Relaxed structures: Fm-3m NaH(100) on R-3m LiCoO2(0001)

6 cells of NaH(100) on 10 of LiCoO2(0001), with [03-1] along [5-1-40]; the film is strained by +2.0% and −1.8% in the plane and +0.2% along its normal. The learned potential PET-MAD placed the film on the substrate, for up to three pairs of terminations. DFT then relaxed up to 6 Å on each side of the interface, with the rest of the substrate held and the rest of the film rigid, and the same atoms of each slab alone.

The interface (40 Co, 48 H, 40 Li, 48 Na and 80 O atoms), relaxed in r2SCAN+rVV10:
256
Lattice="-1.4015 -7.2826 0 8.4092 -4.855 0 0 0 50.4" pbc="T T F"
Li 6.964 -8.926 6.975
Li -0.043 -6.499 6.975
Li 5.563 -6.499 6.975
Li 4.161 -4.071 6.975
Li 2.76 -1.644 6.975
O 5.618 -9.704 7.917
O -1.389 -7.276 7.917
O 1.384 -7.295 7.856
O 4.217 -7.276 7.917
O 6.99 -7.295 7.856
O -0.018 -4.867 7.856
O 5.588 -4.867 7.856
O 2.815 -4.849 7.917
O 1.414 -2.421 7.917
O 4.187 -2.44 7.856
Co 4.213 -10.516 8.873
Co 7 -10.525 8.921
Co 2.812 -8.088 8.873
Co 5.598 -8.097 8.921
Co 1.41 -5.661 8.873
Co 4.197 -5.669 8.921
Co 7.016 -5.661 8.873
Co 0.009 -3.233 8.873
Co 2.795 -3.242 8.921
Co 1.394 -0.814 8.921
O 1.416 -8.893 9.921
O 4.189 -8.91 9.905
O 7.023 -8.893 9.921
O 0.015 -6.466 9.921
O 2.788 -6.483 9.905
O 5.621 -6.466 9.921
O 1.386 -4.055 9.905
O 6.992 -4.055 9.905
O 4.22 -4.038 9.921
O -0.015 -1.628 9.905
Li 5.61 -9.709 11.218
Li -1.397 -7.281 11.218
Li 1.404 -7.285 11.211
Li 4.209 -7.281 11.218
Li 7.01 -7.285 11.211
Li 0.002 -4.857 11.211
Li 2.807 -4.854 11.218
Li 5.608 -4.857 11.211
Li 1.406 -2.426 11.218
Li 4.207 -2.43 11.211
O 7.008 -10.519 12.523
O 2.803 -8.092 12.523
O 5.606 -8.092 12.523
O 1.402 -5.664 12.523
O 4.205 -5.664 12.523
O 7.008 -5.664 12.523
O 0 -3.237 12.523
O 2.803 -3.237 12.523
O 5.606 -3.237 12.523
O 1.401 -0.809 12.523
Co 4.205 -8.901 13.544
Co 7.008 -8.901 13.544
Co 0 -6.473 13.544
Co 2.803 -6.473 13.544
Co 5.606 -6.473 13.544
Co 1.401 -4.046 13.544
Co 4.205 -4.046 13.544
Co 7.008 -4.046 13.544
Co 0 -1.618 13.544
Co 2.803 -1.618 13.544
O 5.606 -9.71 14.565
O 1.402 -7.283 14.565
O 4.205 -7.283 14.565
O 7.008 -7.283 14.565
O 0 -4.855 14.565
O 2.803 -4.855 14.565
O 5.606 -4.855 14.565
O 1.402 -2.428 14.565
O 4.205 -2.428 14.565
O 0 0 14.565
Li 7.008 -10.519 15.854
Li 2.803 -8.092 15.854
Li 5.606 -8.092 15.854
Li 1.402 -5.664 15.854
Li 4.205 -5.664 15.854
Li 7.008 -5.664 15.854
Li 0 -3.237 15.854
Li 2.803 -3.237 15.854
Li 5.606 -3.237 15.854
Li 1.402 -0.809 15.854
O 4.205 -8.901 17.143
O 7.008 -8.901 17.143
O 0 -6.473 17.143
O 2.803 -6.473 17.143
O 5.606 -6.473 17.143
O 1.401 -4.046 17.143
O 4.205 -4.046 17.143
O 7.008 -4.046 17.143
O 0 -1.618 17.143
O 2.803 -1.618 17.143
Co 5.606 -9.71 18.164
Co 1.402 -7.283 18.164
Co 4.205 -7.283 18.164
Co 7.008 -7.283 18.164
Co 0 -4.855 18.164
Co 2.803 -4.855 18.164
Co 5.606 -4.855 18.164
Co 1.402 -2.428 18.164
Co 4.205 -2.428 18.164
Co 0 0 18.164
O 7.008 -10.519 19.185
O 2.803 -8.092 19.185
O 5.606 -8.092 19.185
O 1.402 -5.664 19.185
O 4.205 -5.664 19.185
O 7.008 -5.664 19.185
O 0 -3.237 19.185
O 2.803 -3.237 19.185
O 5.606 -3.237 19.185
O 1.402 -0.809 19.185
Li 5.603 -11.324 20.473
Li 4.199 -8.899 20.473
Li 7.01 -8.899 20.482
Li 0.001 -6.473 20.491
Li 2.799 -6.476 20.474
Li 5.61 -6.47 20.474
Li 1.401 -4.05 20.481
Li 4.202 -4.042 20.48
Li 0 -1.619 20.48
Li 2.802 -1.619 20.492
O 5.614 -4.856 21.749
O 5.623 -9.712 21.775
O -1.369 -7.273 21.804
O 1.387 -7.301 21.787
O 4.193 -7.29 21.75
O 7.003 -7.27 21.757
O -0.019 -4.851 21.776
O 2.788 -4.846 21.762
O 1.413 -2.417 21.799
O 4.197 -2.446 21.779
Co 4.221 -10.523 22.776
Co 7.006 -10.513 22.815
Co 2.813 -8.096 22.788
Co 5.593 -8.082 22.779
Co 1.401 -5.666 22.785
Co 4.192 -5.671 22.766
Co 7.011 -5.652 22.776
Co 2.797 -3.257 22.811
Co -0.005 -3.226 22.781
Co 1.407 -0.815 22.835
O 5.612 -11.328 23.798
O 4.216 -8.906 23.774
O 6.992 -8.849 23.821
O 2.788 -6.472 23.766
O 5.587 -6.442 23.764
O 1.367 -4.063 23.795
O 4.229 -4.08 23.799
O -0.018 -1.621 23.826
O 0.028 -6.471 23.854
O 2.841 -1.646 23.862
Li 2.952 -9.791 24.799
Li 6.917 -7.123 24.839
Li -0.09 -4.855 24.821
Li 1.561 -7.4 24.976
Li 5.779 -4.733 24.989
Na 1.294 -2.587 25.513
Na 6.941 -11.997 25.677
Na 3.592 -5.453 25.738
Na 5.388 -9.05 25.954
H 6.572 -6.11 26.313
H 5.191 -3.275 26.302
H -0.848 -5.003 26.485
H 0.3 -8.015 26.62
H 2.86 -7.36 26.559
H 2.272 -4.03 26.847
Na 1.053 -5.925 27.241
Na 3.504 -2.058 27.266
Na 6.507 -6.451 28.765
H 5.276 -8.55 28.898
Na 7.335 -9.645 29.136
Na 5.635 -3.374 29.137
Na 3.322 -7.261 29.212
H 4.37 -5.261 29.176
H 7.686 -4.441 29.155
H 0.175 -2.862 29.201
Na 1.227 -0.84 29.224
H 1.11 -6.105 29.308
Na 2.276 -4.042 29.279
H 3.472 -2.014 29.326
H 7.418 -9.723 31.573
Na 5.316 -8.51 31.573
H 3.214 -7.296 31.573
H 6.484 -6.487 31.573
Na 1.111 -6.082 31.573
Na 4.382 -5.273 31.573
Na 7.652 -4.464 31.573
H 2.279 -4.059 31.573
H 5.55 -3.25 31.573
Na 0.177 -2.845 31.573
Na 3.447 -2.036 31.573
H 1.345 -0.822 31.573
Na 7.418 -9.723 33.956
H 5.316 -8.51 33.956
Na 3.214 -7.296 33.956
Na 6.484 -6.487 33.956
H 1.111 -6.082 33.956
H 4.382 -5.273 33.956
H 7.652 -4.464 33.956
Na 2.279 -4.059 33.956
Na 5.55 -3.25 33.956
H 0.177 -2.845 33.956
H 3.447 -2.036 33.956
Na 1.345 -0.822 33.956
H 7.418 -9.723 36.34
Na 5.316 -8.51 36.34
H 3.214 -7.296 36.34
H 6.484 -6.487 36.34
Na 1.111 -6.082 36.34
Na 4.382 -5.273 36.34
Na 7.652 -4.464 36.34
H 2.279 -4.059 36.34
H 5.55 -3.25 36.34
Na 0.177 -2.845 36.34
Na 3.447 -2.036 36.34
H 1.345 -0.822 36.34
Na 7.418 -9.723 38.724
H 5.316 -8.51 38.724
Na 3.214 -7.296 38.724
Na 6.484 -6.487 38.724
H 1.111 -6.082 38.724
H 4.382 -5.273 38.724
H 7.652 -4.464 38.724
Na 2.279 -4.059 38.724
Na 5.55 -3.25 38.724
H 0.177 -2.845 38.724
H 3.447 -2.036 38.724
Na 1.345 -0.822 38.724
H 7.421 -9.714 41.094
Na 5.325 -8.503 41.099
H 3.216 -7.286 41.094
H 6.487 -6.477 41.094
Na 1.121 -6.075 41.099
Na 4.391 -5.266 41.099
Na 7.661 -4.457 41.099
H 2.282 -4.05 41.094
H 5.552 -3.24 41.094
Na 0.187 -2.838 41.099
Na 3.457 -2.029 41.099
H 1.348 -0.813 41.094
Na 7.42 -9.721 43.47
H 5.312 -8.505 43.49
Na 3.215 -7.294 43.47
Na 6.486 -6.485 43.47
H 1.108 -6.077 43.49
H 4.378 -5.268 43.49
H 7.648 -4.459 43.49
Na 2.281 -4.057 43.47
Na 5.551 -3.248 43.47
H 0.173 -2.841 43.49
H 3.444 -2.031 43.49
Na 1.347 -0.82 43.47

The strained slab of Fm-3m NaH(100) alone (48 H and 48 Na atoms), relaxed in r2SCAN+rVV10:
96
Lattice="-1.4015 -7.2826 0 8.4092 -4.855 0 0 0 30.24" pbc="T T F"
H 7.413 -9.72 6.79
Na 5.311 -8.512 6.808
H 3.202 -7.295 6.784
H 6.475 -6.481 6.786
Na 1.105 -6.08 6.796
Na 4.385 -5.279 6.804
Na 7.647 -4.462 6.808
H 2.272 -4.057 6.793
H 5.544 -3.25 6.791
Na 0.174 -2.84 6.805
Na 3.449 -2.041 6.804
H 1.334 -0.821 6.792
Na 7.415 -9.726 9.178
H 5.307 -8.506 9.176
Na 3.206 -7.298 9.177
Na 6.482 -6.495 9.179
H 1.106 -6.084 9.181
H 4.375 -5.275 9.181
H 7.644 -4.459 9.182
Na 2.281 -4.065 9.175
Na 5.547 -3.254 9.179
H 0.166 -2.841 9.181
H 3.441 -2.038 9.178
Na 1.346 -0.831 9.177
H 7.413 -9.729 11.539
Na 5.31 -8.515 11.539
H 3.208 -7.301 11.539
H 6.478 -6.492 11.539
Na 1.106 -6.088 11.539
Na 4.376 -5.278 11.539
Na 7.646 -4.469 11.539
H 2.274 -4.065 11.539
H 5.544 -3.255 11.539
Na 0.172 -2.851 11.539
Na 3.442 -2.042 11.539
H 1.339 -0.828 11.539
Na 7.413 -9.729 13.923
H 5.31 -8.515 13.923
Na 3.208 -7.301 13.923
Na 6.478 -6.492 13.923
H 1.106 -6.088 13.923
H 4.376 -5.278 13.923
H 7.646 -4.469 13.923
Na 2.274 -4.065 13.923
Na 5.544 -3.255 13.923
H 0.172 -2.851 13.923
H 3.442 -2.042 13.923
Na 1.339 -0.828 13.923
H 7.413 -9.729 16.307
Na 5.31 -8.515 16.307
H 3.208 -7.301 16.307
H 6.478 -6.492 16.307
Na 1.106 -6.088 16.307
Na 4.376 -5.278 16.307
Na 7.646 -4.469 16.307
H 2.274 -4.065 16.307
H 5.544 -3.255 16.307
Na 0.172 -2.851 16.307
Na 3.442 -2.042 16.307
H 1.339 -0.828 16.307
Na 7.413 -9.729 18.691
H 5.31 -8.515 18.691
Na 3.208 -7.301 18.691
Na 6.478 -6.492 18.691
H 1.106 -6.088 18.691
H 4.376 -5.278 18.691
H 7.646 -4.469 18.691
Na 2.274 -4.065 18.691
Na 5.544 -3.255 18.691
H 0.172 -2.851 18.691
H 3.442 -2.042 18.691
Na 1.339 -0.828 18.691
H 7.415 -9.719 21.06
Na 5.32 -8.508 21.065
H 3.211 -7.292 21.06
H 6.481 -6.483 21.06
Na 1.115 -6.081 21.065
Na 4.386 -5.271 21.065
Na 7.656 -4.462 21.065
H 2.276 -4.055 21.06
H 5.547 -3.246 21.06
Na 0.181 -2.844 21.065
Na 3.451 -2.035 21.065
H 1.342 -0.818 21.06
Na 7.415 -9.727 23.436
Na 3.21 -7.299 23.436
Na 6.48 -6.49 23.436
Na 2.276 -4.063 23.436
Na 5.546 -3.253 23.436
Na 1.341 -0.826 23.436
H 5.307 -8.51 23.456
H 1.102 -6.083 23.456
H 4.373 -5.274 23.456
H 7.643 -4.464 23.456
H 0.168 -2.846 23.456
H 3.438 -2.037 23.456
